Relaxed crystal structures

Cs2PbTe3 (Pnma), relaxed in r2SCAN+rVV10:
{"group": "Pnma", "cell": {"a": 7.979, "b": 5.889, "c": 21.894}, "sites": [["Cs", "4c", 0.1367, 0.25, 0.0611], ["Cs", "4c", 0.1267, 0.25, 0.2853], ["Pb", "4c", 0.4514, 0.25, 0.9234], ["Te", "4c", 0.065, 0.25, 0.8594], ["Te", "4c", 0.2273, 0.25, 0.6763], ["Te", "4c", 0.1567, 0.25, 0.4647]]}

Cs2PbTe3 (C2/m), relaxed in r2SCAN+rVV10:
{"group": "C2/m", "cell": {"a": 14.24, "b": 7.859, "c": 10.984, "beta": 116.87}, "sites": [["Cs", "4i", 0.7948, 0, 0.1388], ["Cs", "4i", 0.6075, 0, 0.3767], ["Pb", "4i", 0.1077, 0, 0.1969], ["Te", "4i", 0.3187, 0, 0.2454], ["Te", "4i", 0.0757, 0, 0.4422], ["Te", "4g", 0, 0.2759, 0]]}

PbCdTe2 (R-3m), relaxed in r2SCAN+rVV10:
{"group": "R-3m", "cell": {"a": 4.433, "c": 21.692}, "sites": [["Pb", "3a", 0, 0, 0], ["Cd", "3b", 0, 0, 0.5], ["Te", "6c", 0, 0, 0.2428]]}

Pb5Bi2Te8 (P-3m1), relaxed in r2SCAN+rVV10:
{"group": "P-3m1", "cell": {"a": 4.52, "c": 29.172}, "sites": [["Pb", "1a", 0, 0, 0], ["Pb", "2d", "1/3", "2/3", 0.1306], ["Pb", "2d", "1/3", "2/3", 0.7383], ["Bi", "2c", 0, 0, 0.3951], ["Te", "2c", 0, 0, 0.1959], ["Te", "2d", "1/3", "2/3", 0.3268], ["Te", "2d", "1/3", "2/3", 0.5488], ["Te", "2d", "1/3", "2/3", 0.9347]]}
